Relaxed structures from a DFT study of the aqueous half-reaction [VF4(H2O)2]⁻ + e⁻ ⇌ [VF4(H2O)2]²⁻

They can include metastable forms and fragments. Learned potentials proposed many of the starting structures.

A dissolved species (4 F, 4 H, 2 O and 1 V atoms, charge -2, quartet), relaxed in B3LYP-D4 in a continuum of water:
11
pbc="F F F"
V -0.005 -0.636 -0.616
F -1.979 -0.901 0.029
F -0.515 -0.648 -2.631
F 0.434 -2.668 -0.565
F 1.98 -0.076 -0.975
O -0.491 1.583 -0.549
O 0.536 -0.497 1.586
H 0.211 2.141 -0.179
H 1.279 0.106 1.748
H -0.183 -0.16 2.144
H -1.267 1.756 0.008

A dissolved species (4 F, 2 H, 1 O and 1 V atoms, charge -2, quartet), relaxed in B3LYP-D4 in a continuum of water:
8
pbc="F F F"
V -0.253 -0.612 -0.343
F -1.581 -0.732 1.237
F 1.297 -1.616 0.514
F -1.234 -2.054 -1.394
F 0.759 0.054 -2.019
O 0.485 1.289 0.653
H -0.133 1.649 1.309
H 0.66 2.021 0.042

A dissolved species (4 F, 4 H, 2 O and 1 V atoms, charge -2, quartet), relaxed in B3LYP-D4 in a continuum of water:
11
pbc="F F F"
V 0.366 0.748 0.264
F -1.218 1.807 -0.602
F 0.28 1.818 2.044
F 1.821 1.972 -0.579
F 1.764 -0.634 0.985
O -1.219 -0.66 1.086
O 0.441 -0.527 -1.626
H -2.029 -0.721 0.556
H -0.382 -0.996 -1.837
H -0.918 -1.577 1.188
H 1.094 -1.23 -1.478

A dissolved species (4 F, 4 H, 2 O and 1 V atoms, charge -2, quartet), relaxed in B3LYP-D4 in a continuum of water:
11
pbc="F F F"
V -0.63 -0.057 0.001
F -2.079 0.65 1.267
F -0.473 1.642 -1.239
F -0.157 -1.695 1.245
F -1.915 -1.027 -1.268
O 0.999 0.59 1.487
O 1.082 -0.397 -1.492
H 0.702 1.168 2.208
H 0.837 -0.331 1.805
H 0.756 0.479 -1.809
H 0.879 -1.022 -2.205

A dissolved species (4 F, 2 H, 1 O and 1 V atoms, charge -2, quartet), relaxed in B3LYP-D4 in a continuum of water:
8
pbc="F F F"
V -0.344 0.06 0.697
F -0.572 -0.009 2.697
F 1.743 -0.173 0.724
F -2.193 0.896 0.41
F -0.732 -1.766 -0.077
O 0.481 0.647 -1.392
H 1.323 0.352 -0.975
H 0.294 -0.007 -2.084

A dissolved species (4 F, 4 H, 2 O and 1 V atoms, charge -2, quartet), relaxed in B3LYP-D4 in a continuum of water:
11
pbc="F F F"
V -0.68 -0.255 -0.147
F -1.334 -0.725 -2.033
F -2.425 -0.764 0.803
F -1.149 1.801 -0.181
F 0.338 -2.088 0.099
O 0.06 0.699 1.811
O 1.461 -0.023 -0.952
H 1.472 -0.98 -0.708
H 1.019 0.835 1.869
H 1.529 -0.001 -1.919
H -0.292 1.502 1.358

A dissolved species with 12 outer waters (4 F, 28 H, 14 O and 1 V atoms, charge -2, quartet), relaxed in B3LYP-D4 in a continuum of water:
47
pbc="F F F"
V 0.136 -0.029 0.137
F -1.458 -0.432 1.435
F -0.698 1.823 -0.395
F 1.124 -1.802 0.689
F -0.803 -1.06 -1.442
O 1.206 0.983 1.807
O 1.795 0.501 -1.246
H 1.073 1.958 1.718
H 0.773 0.703 2.652
H 1.457 0.43 -2.171
H 2.521 -0.16 -1.141
O -3.263 -0.213 -1.968
H -2.342 -0.541 -1.812
H -3.53 0.114 -1.076
O 3.219 2.764 -0.428
H 3.664 2.295 0.306
H 2.703 2.041 -0.851
O 3.93 0.809 1.555
H 2.968 0.829 1.78
H 4.4 0.817 2.402
O -1.812 -3.504 -1.004
H -2.733 -3.353 -1.304
H -1.383 -2.628 -1.139
O -4.399 -2.72 -1.965
H -4.07 -1.785 -1.991
H -5.059 -2.731 -1.256
O 1.401 -2.397 3.201
H 1.324 -2.186 2.228
H 2.329 -2.227 3.422
O -0.263 -0.229 3.769
H 0.322 -1.021 3.737
H -0.84 -0.343 2.971
O 0.823 3.537 0.879
H 0.193 3.002 0.331
H 1.683 3.436 0.415
O 0.29 0.157 -3.53
H -0.305 0.938 -3.477
H -0.134 -0.453 -2.879
O -3.72 0.565 0.647
H -4.425 0.062 1.078
H -2.869 0.174 0.994
O -1.672 2.085 -2.802
H -2.376 1.409 -2.737
H -1.278 2.057 -1.889
O 3.553 -1.354 -0.223
H 2.682 -1.643 0.153
H 3.863 -0.68 0.42

A dissolved species with 12 outer waters (4 F, 28 H, 14 O and 1 V atoms, charge -2, quartet), relaxed in B3LYP-D4 in a continuum of water:
47
pbc="F F F"
V 0.691 -0.459 0.402
F 0.044 1.09 1.661
F 0.604 0.811 -1.261
F 0.961 -1.77 2.031
F -1.266 -1.157 0.12
O 2.786 0.185 0.627
O 1.415 -2.083 -0.919
H 3.022 0.908 0.026
H 3.085 0.481 1.529
H 0.855 -2.201 -1.726
H 1.339 -2.931 -0.427
O 1.009 0.164 -3.774
H 0.928 0.424 -2.818
H 0.424 0.799 -4.243
O -1.453 2.14 -2.156
H -1.544 2.956 -1.612
H -0.664 1.663 -1.779
O 0.868 -4.144 0.912
H 0.912 -3.314 1.454
H -0.058 -4.146 0.579
O -3.156 0.475 -0.655
H -2.468 -0.184 -0.372
H -2.671 1.048 -1.289
O 1.023 1.211 4.07
H 0.617 1.207 3.16
H 0.847 0.3 4.397
O -1.722 4.223 -0.323
H -2.508 4.78 -0.426
H -1.968 3.552 0.368
O 0.531 -1.491 4.561
H 1.247 -1.952 5.022
H 0.707 -1.641 3.588
O -2.303 2.202 1.403
H -2.736 1.605 0.751
H -1.407 1.787 1.532
O 3.535 0.978 3.101
H 3.979 0.258 3.574
H 2.646 1.072 3.541
O -0.095 -2.243 -3.217
H -1.023 -2.085 -2.984
H 0.24 -1.362 -3.535
O -0.819 2.068 -4.792
H -0.367 2.884 -5.055
H -1.094 2.217 -3.85
O -1.714 -3.702 -0.1
H -1.721 -3.905 -1.048
H -1.561 -2.717 -0.049
